Relaxed structures: P42/ncm AuBr(001) on Fm-3m NaF(100)

5 cells of AuBr(001) on 8 of NaF(100), with [2-10] along [001]; the film is strained by −2.8% and −2.8% in the plane and +3.1% along its normal. The learned potential PET-MAD placed the film on the substrate, for up to three pairs of terminations. DFT then relaxed up to 6 Å on each side of the interface, with the rest of the substrate held and the rest of the film rigid, and the same atoms of each slab alone.

The interface (30 Au, 30 Br, 64 F and 64 Na atoms), relaxed in r2SCAN+rVV10:
188
Lattice="6.4288 6.4288 0 -6.4288 6.4288 0 0 0 50.4" pbc="T T F"
F -3.212 3.213 7.166
F 0.002 3.213 7.166
Na -1.607 4.819 7.202
Na 1.608 4.819 7.202
F -6.427 6.427 7.166
F -3.212 6.427 7.166
F 0.002 6.427 7.166
F 3.216 6.427 7.166
Na -4.821 8.033 7.202
Na -1.607 8.033 7.202
Na 1.608 8.033 7.202
Na 4.822 8.033 7.202
F -3.212 9.641 7.166
F 0.002 9.641 7.166
Na -1.607 11.248 7.202
Na 1.608 11.248 7.202
F -1.6 1.611 9.483
Na -3.209 3.217 9.477
Na 0.006 3.217 9.477
F -4.814 4.825 9.483
F -1.6 4.825 9.483
F 1.615 4.825 9.483
Na -6.423 6.432 9.477
Na -3.209 6.432 9.477
Na 0.006 6.432 9.477
Na 3.22 6.432 9.477
F -4.814 8.04 9.483
F -1.6 8.04 9.483
F 1.615 8.04 9.483
Na -3.209 9.646 9.477
Na 0.006 9.646 9.477
F -1.6 11.254 9.483
F 0 0 11.771
Na -1.607 1.607 11.771
Na 1.607 1.607 11.771
F -3.214 3.214 11.771
F 0 3.214 11.771
F 3.214 3.214 11.771
Na -4.822 4.822 11.771
Na -1.607 4.822 11.771
Na 1.607 4.822 11.771
Na 4.822 4.822 11.771
F -3.214 6.429 11.771
F 0 6.429 11.771
F 3.214 6.429 11.771
Na -1.607 8.036 11.771
Na 1.607 8.036 11.771
F 0 9.643 11.771
Na 0 0 14.044
F -1.607 1.607 14.044
F 1.607 1.607 14.044
Na -3.214 3.214 14.044
Na 0 3.214 14.044
Na 3.214 3.214 14.044
F -4.822 4.822 14.044
F -1.607 4.822 14.044
F 1.607 4.822 14.044
F 4.822 4.822 14.044
Na -3.214 6.429 14.044
Na 0 6.429 14.044
Na 3.214 6.429 14.044
F -1.607 8.036 14.044
F 1.607 8.036 14.044
Na 0 9.643 14.044
F 0 0 16.317
Na -1.607 1.607 16.317
Na 1.607 1.607 16.317
F -3.214 3.214 16.317
F 0 3.214 16.317
F 3.214 3.214 16.317
Na -4.822 4.822 16.317
Na -1.607 4.822 16.317
Na 1.607 4.822 16.317
Na 4.822 4.822 16.317
F -3.214 6.429 16.317
F 0 6.429 16.317
F 3.214 6.429 16.317
Na -1.607 8.036 16.317
Na 1.607 8.036 16.317
F 0 9.643 16.317
Na 0 0.003 18.608
F -1.607 1.611 18.611
F 1.607 1.61 18.614
Na -3.215 3.217 18.607
Na 0 3.217 18.608
Na 3.215 3.216 18.608
F -4.822 4.825 18.614
F -1.608 4.824 18.614
F 1.607 4.823 18.612
F 4.822 4.823 18.612
Na -3.214 6.431 18.61
Na 0 6.43 18.608
Na 3.214 6.43 18.603
F -1.607 8.038 18.614
F 1.606 8.038 18.611
Na 0 9.645 18.607
F -0.003 0.008 20.906
Na -1.61 1.616 20.896
Na 1.606 1.613 20.905
F -3.22 3.219 20.903
F -0.002 3.22 20.908
F 3.215 3.22 20.907
Na -4.826 4.831 20.903
Na -1.611 4.826 20.906
Na 1.605 4.824 20.901
Na 4.823 4.825 20.9
F -3.217 6.434 20.913
F -0.002 6.43 20.907
F 3.213 6.433 20.892
Na -1.608 8.038 20.905
Na 1.601 8.039 20.898
F -0.002 9.648 20.907
Na 3.215 6.436 23.147
Na -0.012 0.019 23.188
F -1.615 1.617 23.198
F 1.606 1.62 23.207
Na -0.006 3.223 23.194
Na 3.222 3.231 23.187
F -4.827 4.833 23.21
F -1.613 4.824 23.211
F 1.61 4.827 23.206
F 4.827 4.83 23.203
Na -3.219 6.433 23.204
Na 0.006 6.424 23.191
F -1.61 8.037 23.207
F 1.599 8.038 23.2
Na 0 9.648 23.19
Na 3.199 9.639 23.176
Br 1.743 2.476 26.226
Br -2.118 3.856 26.229
Br -0.847 7.706 26.217
Br 0.462 11.493 26.216
Br 3.017 6.379 26.255
Au 0.458 1.882 28.284
Au 3.009 3.168 28.266
Au -0.839 4.454 28.289
Au -4.694 5.732 28.261
Au 1.728 5.737 28.287
Au -2.113 7.033 28.267
Au 4.314 7.028 28.28
Au 0.447 8.308 28.264
Au 3.032 9.597 28.26
Au -0.835 10.887 28.259
Br -0.833 1.242 30.317
Br 0.447 5.095 30.324
Br -3.409 6.383 30.295
Br 1.74 8.952 30.294
Br -2.122 10.248 30.294
Br 1.736 2.525 32.715
Br -2.121 3.81 32.715
Br 3.022 6.382 32.715
Br -0.836 7.668 32.715
Br 0.45 11.525 32.715
Au 1.097 3.82 34.747
Au -2.76 5.106 34.747
Au 6.24 6.391 34.747
Au 2.383 7.677 34.747
Au -1.474 8.963 34.747
Au -1.476 2.535 34.757
Au 3.667 5.107 34.757
Au -0.19 6.393 34.757
Au -4.047 7.678 34.757
Au 1.096 10.25 34.757
Br -0.834 1.244 36.786
Br 0.451 5.101 36.786
Br -3.406 6.387 36.786
Br 1.737 8.959 36.786
Br -2.12 10.244 36.786
Br 1.74 2.535 39.164
Br -2.117 3.821 39.164
Br 3.026 6.393 39.164
Br -0.831 7.678 39.164
Br 0.455 11.536 39.164
Au 0.451 1.884 41.197
Au 3.028 3.173 41.198
Au -0.829 4.459 41.198
Au -4.686 5.745 41.198
Au 1.737 5.741 41.197
Au -2.12 7.027 41.197
Au 4.314 7.03 41.198
Au 0.457 8.316 41.198
Au 3.023 9.599 41.197
Au -0.835 10.884 41.197
Br -0.83 1.243 43.241
Br 0.456 5.1 43.241
Br -3.402 6.386 43.241
Br 1.742 8.957 43.241
Br -2.116 10.243 43.241

The strained slab of P42/ncm AuBr(001) alone (30 Au and 30 Br atoms), relaxed in r2SCAN+rVV10:
60
Lattice="6.4288 6.4288 0 -6.4288 6.4288 0 0 0 30.24" pbc="T T F"
Br 1.735 2.529 6.632
Br -2.123 3.815 6.632
Br 3.02 6.386 6.632
Br -0.837 7.672 6.632
Br 0.449 11.53 6.632
Au 0.451 1.884 8.676
Au 3.019 3.168 8.676
Au -0.839 4.454 8.676
Au -4.696 5.74 8.676
Au 1.737 5.741 8.676
Au -2.12 7.027 8.676
Au 4.304 7.026 8.676
Au 0.447 8.311 8.676
Au 3.023 9.598 8.676
Au -0.835 10.884 8.676
Br -0.836 1.242 10.711
Br 0.45 5.1 10.711
Br -3.408 6.386 10.711
Br 1.735 8.957 10.711
Br -2.122 10.243 10.711
Br 1.735 2.521 13.082
Br -2.122 3.807 13.082
Br 3.021 6.378 13.082
Br -0.836 7.664 13.082
Br 0.45 11.521 13.082
Au -1.476 2.531 15.123
Au 1.097 3.816 15.113
Au -2.76 5.102 15.113
Au 3.667 5.103 15.123
Au -0.191 6.389 15.123
Au 6.24 6.388 15.113
Au -4.048 7.675 15.123
Au 2.383 7.673 15.113
Au -1.475 8.959 15.113
Au 1.095 10.246 15.123
Br -0.835 1.24 17.153
Br 0.451 5.098 17.153
Br -3.406 6.383 17.153
Br 1.737 8.955 17.153
Br -2.121 10.241 17.153
Br 1.74 2.532 19.53
Br -2.117 3.818 19.53
Br 3.026 6.389 19.53
Br -0.831 7.675 19.53
Br 0.454 11.532 19.53
Au 0.451 1.88 21.564
Au 3.028 3.17 21.564
Au -0.83 4.455 21.564
Au -4.687 5.741 21.564
Au 1.736 5.738 21.564
Au -2.121 7.023 21.564
Au 4.314 7.027 21.564
Au 0.456 8.312 21.564
Au 3.022 9.595 21.564
Au -0.835 10.881 21.564
Br -0.831 1.239 23.608
Br 0.455 5.096 23.608
Br -3.402 6.382 23.608
Br 1.741 8.954 23.608
Br -2.116 10.239 23.608
